Relaxed structures from a DFT study of the reaction H2O(g) → OH* + H* (dissociative adsorption; OH goes to the Si atom and H to the Ge atom) at the two atoms of one dimer (bare Si and bare Ge) on otherwise H-covered Si(001)-2×1

They can include metastable forms and reference structures, such as a clean host or a free molecule. Learned potentials proposed many of the starting structures, and made any amorphous part.

A slab (GeH48OSi111), relaxed in r2SCAN+rVV10 with the first 64 atoms held:
161
Lattice="15.3748 0 0 0 15.3748 0 0 0 25" pbc="T T F"
H 1.922 0.789 6
H 5.766 0.789 6
H 9.609 0.789 6
H 13.453 0.789 6
H 1.922 3.055 6
H 5.766 3.055 6
H 9.609 3.055 6
H 13.453 3.055 6
H 1.922 4.633 6
H 5.766 4.633 6
H 9.609 4.633 6
H 13.453 4.633 6
H 1.922 6.899 6
H 5.766 6.899 6
H 9.609 6.899 6
H 13.453 6.899 6
H 1.922 8.476 6
H 5.766 8.476 6
H 9.609 8.476 6
H 13.453 8.476 6
H 1.922 10.742 6
H 5.766 10.742 6
H 9.609 10.742 6
H 13.453 10.742 6
H 1.922 12.32 6
H 5.766 12.32 6
H 9.609 12.32 6
H 13.453 12.32 6
H 1.922 14.586 6
H 5.766 14.586 6
H 9.609 14.586 6
H 13.453 14.586 6
Si 1.922 1.922 6.968
Si 5.766 1.922 6.968
Si 9.609 1.922 6.968
Si 13.453 1.922 6.968
Si 1.922 5.766 6.968
Si 5.766 5.766 6.968
Si 9.609 5.766 6.968
Si 13.453 5.766 6.968
Si 1.922 9.609 6.968
Si 5.766 9.609 6.968
Si 9.609 9.609 6.968
Si 13.453 9.609 6.968
Si 1.922 13.453 6.968
Si 5.766 13.453 6.968
Si 9.609 13.453 6.968
Si 13.453 13.453 6.968
Si 0 1.922 8.327
Si 3.844 1.922 8.327
Si 7.687 1.922 8.327
Si 11.531 1.922 8.327
Si 0 5.766 8.327
Si 3.844 5.766 8.327
Si 7.687 5.766 8.327
Si 11.531 5.766 8.327
Si 0 9.609 8.327
Si 3.844 9.609 8.327
Si 7.687 9.609 8.327
Si 11.531 9.609 8.327
Si 0 13.453 8.327
Si 3.844 13.453 8.327
Si 7.687 13.453 8.327
Si 11.531 13.453 8.327
Si 3.878 0 9.685
Si 7.656 0 9.684
Si 11.564 -0.001 9.685
Si 15.343 0 9.683
Si 3.874 3.843 9.684
Si 7.655 3.843 9.683
Si 11.563 3.844 9.686
Si 15.337 3.844 9.685
Si 3.875 7.687 9.683
Si 7.662 7.687 9.685
Si 11.569 7.686 9.686
Si 15.338 7.687 9.685
Si 3.873 11.532 9.682
Si 7.655 11.532 9.681
Si 11.567 11.532 9.682
Si 15.338 11.531 9.685
Si 1.922 0 10.958
Si 9.609 0.001 10.96
Si 1.919 3.844 10.957
Si 9.606 3.848 10.96
Si 1.92 7.686 10.956
Si 9.615 7.684 10.963
Si 1.919 11.531 10.957
Si 9.611 11.533 10.951
Si 5.769 0.001 11.128
Si 13.455 0 11.124
Si 5.765 3.841 11.122
Si 13.45 3.85 11.132
Si 5.768 7.684 11.118
Si 13.455 7.686 11.134
Si 5.764 11.536 11.117
Si 13.451 11.524 11.131
Si 1.922 1.922 12.274
Si 9.613 1.924 12.273
Si 1.917 5.765 12.274
Si 9.64 5.767 12.289
Si 1.918 9.608 12.272
Si 9.654 9.612 12.269
Si 1.921 13.453 12.273
Si 9.613 13.45 12.273
Si 5.769 1.924 12.531
Si 13.453 1.922 12.524
Si 5.761 5.764 12.521
Si 13.434 5.768 12.543
Si 5.756 9.611 12.508
Si 13.436 9.606 12.54
Si 5.766 13.451 12.528
Si 13.454 13.452 12.523
Si 7.799 9.632 13.723
Si 0.108 1.922 13.766
Si 3.735 1.922 13.767
Si 7.803 1.924 13.77
Si 11.426 1.924 13.766
Si 7.79 5.74 13.763
Si 0.103 5.767 13.766
Si 3.733 5.762 13.764
Si 11.42 5.826 13.812
Si 11.422 9.542 13.808
Si 0.104 9.607 13.765
Si 3.733 9.61 13.762
Si 0.109 13.452 13.767
Si 3.735 13.454 13.766
Si 7.799 13.452 13.769
Si 11.426 13.451 13.766
Si 8.623 7.692 14.744
Si 0.717 0 14.985
Si 3.126 0 14.986
Si 8.413 0 14.989
Si 10.822 -0.001 14.983
Si 0.715 3.846 14.985
Si 3.123 3.843 14.986
Si 8.439 3.838 14.994
Si 10.847 3.859 14.976
Si 0.716 7.687 14.986
Si 3.125 7.686 14.979
Si 0.716 11.528 14.984
Si 3.124 11.531 14.982
Si 8.442 11.526 14.973
Si 10.85 11.51 14.97
Ge 10.991 7.686 15.345
H 0.185 -0.001 16.381
H 3.662 -0.001 16.38
H 7.877 -0.001 16.383
H 11.353 -0.001 16.379
H 0.185 3.843 16.381
H 3.662 3.846 16.379
H 7.892 3.848 16.385
H 11.359 3.831 16.38
H 0.192 7.688 16.384
H 3.671 7.69 16.372
H 0.188 11.529 16.381
H 3.665 11.526 16.376
H 7.889 11.485 16.367
H 11.348 11.535 16.379
O 7.925 7.812 16.605
H 7.42 8.627 16.749
H 8.732 7.866 17.15

A slab (GeH48OSi111), relaxed in r2SCAN+rVV10 with the first 64 atoms held:
161
Lattice="15.3748 0 0 0 15.3748 0 0 0 25" pbc="T T F"
H 1.922 0.789 6
H 5.766 0.789 6
H 9.609 0.789 6
H 13.453 0.789 6
H 1.922 3.055 6
H 5.766 3.055 6
H 9.609 3.055 6
H 13.453 3.055 6
H 1.922 4.633 6
H 5.766 4.633 6
H 9.609 4.633 6
H 13.453 4.633 6
H 1.922 6.899 6
H 5.766 6.899 6
H 9.609 6.899 6
H 13.453 6.899 6
H 1.922 8.476 6
H 5.766 8.476 6
H 9.609 8.476 6
H 13.453 8.476 6
H 1.922 10.742 6
H 5.766 10.742 6
H 9.609 10.742 6
H 13.453 10.742 6
H 1.922 12.32 6
H 5.766 12.32 6
H 9.609 12.32 6
H 13.453 12.32 6
H 1.922 14.586 6
H 5.766 14.586 6
H 9.609 14.586 6
H 13.453 14.586 6
Si 1.922 1.922 6.968
Si 5.766 1.922 6.968
Si 9.609 1.922 6.968
Si 13.453 1.922 6.968
Si 1.922 5.766 6.968
Si 5.766 5.766 6.968
Si 9.609 5.766 6.968
Si 13.453 5.766 6.968
Si 1.922 9.609 6.968
Si 5.766 9.609 6.968
Si 9.609 9.609 6.968
Si 13.453 9.609 6.968
Si 1.922 13.453 6.968
Si 5.766 13.453 6.968
Si 9.609 13.453 6.968
Si 13.453 13.453 6.968
Si 0 1.922 8.327
Si 3.844 1.922 8.327
Si 7.687 1.922 8.327
Si 11.531 1.922 8.327
Si 0 5.766 8.327
Si 3.844 5.766 8.327
Si 7.687 5.766 8.327
Si 11.531 5.766 8.327
Si 0 9.609 8.327
Si 3.844 9.609 8.327
Si 7.687 9.609 8.327
Si 11.531 9.609 8.327
Si 0 13.453 8.327
Si 3.844 13.453 8.327
Si 7.687 13.453 8.327
Si 11.531 13.453 8.327
Si 3.876 0 9.683
Si 7.653 0 9.684
Si 11.562 0 9.685
Si 15.341 0 9.685
Si 3.88 3.844 9.685
Si 7.651 3.842 9.681
Si 11.564 3.843 9.681
Si 15.346 3.842 9.681
Si 3.88 7.687 9.684
Si 7.652 7.688 9.688
Si 11.558 7.687 9.685
Si 15.343 7.688 9.684
Si 3.881 11.53 9.686
Si 7.654 11.531 9.684
Si 11.564 11.531 9.683
Si 15.345 11.532 9.683
Si 9.607 3.838 10.95
Si 1.921 0 10.958
Si 9.607 0 10.959
Si 1.924 3.844 10.957
Si 1.924 7.688 10.957
Si 9.608 7.69 10.966
Si 1.925 11.531 10.958
Si 9.61 11.532 10.956
Si 5.763 0 11.124
Si 13.45 -0.001 11.128
Si 13.456 3.837 11.118
Si 5.767 3.85 11.131
Si 5.764 7.688 11.132
Si 13.449 7.69 11.121
Si 5.769 11.525 11.132
Si 13.455 11.536 11.121
Si 1.922 1.922 12.273
Si 9.604 1.922 12.273
Si 1.926 5.766 12.273
Si 9.568 5.757 12.269
Si 1.927 9.609 12.274
Si 9.58 9.615 12.285
Si 1.922 13.452 12.274
Si 9.603 13.453 12.273
Si 5.764 1.922 12.523
Si 13.452 1.922 12.529
Si 5.781 5.769 12.539
Si 13.466 5.762 12.511
Si 5.784 9.606 12.541
Si 13.463 9.613 12.521
Si 5.765 13.453 12.524
Si 13.45 13.452 12.531
Si 11.426 5.704 13.723
Si 0.109 1.921 13.767
Si 3.735 1.922 13.767
Si 7.791 1.927 13.767
Si 11.418 1.915 13.768
Si 0.113 5.765 13.765
Si 3.74 5.768 13.765
Si 7.796 5.843 13.809
Si 7.798 9.535 13.813
Si 0.114 9.612 13.767
Si 3.741 9.608 13.766
Si 11.433 9.675 13.755
Si 7.791 13.447 13.767
Si 0.109 13.453 13.768
Si 3.735 13.452 13.766
Si 11.415 13.458 13.768
Ge 10.543 7.685 14.726
Si 0.719 0 14.987
Si 3.127 0 14.986
Si 8.395 0 14.983
Si 10.802 0 14.989
Si 0.721 3.842 14.984
Si 3.129 3.846 14.985
Si 10.775 3.829 14.979
Si 8.367 3.869 14.973
Si 0.719 7.688 14.984
Si 3.128 7.688 14.987
Si 0.721 11.532 14.988
Si 3.13 11.529 14.985
Si 8.37 11.51 14.979
Si 10.778 11.556 14.999
Si 8.184 7.688 15.277
H 0.183 0.001 16.381
H 3.66 0.001 16.38
H 7.863 0.001 16.379
H 11.34 0.001 16.382
H 0.182 3.846 16.378
H 3.659 3.844 16.381
H 7.867 3.84 16.381
H 11.33 3.871 16.372
H 0.176 7.685 16.376
H 3.655 7.686 16.384
H 0.184 11.529 16.381
H 3.662 11.532 16.38
H 7.858 11.541 16.382
H 11.33 11.54 16.387
O 11.27 7.541 16.811
H 11.647 6.66 16.944
H 10.415 7.538 17.272
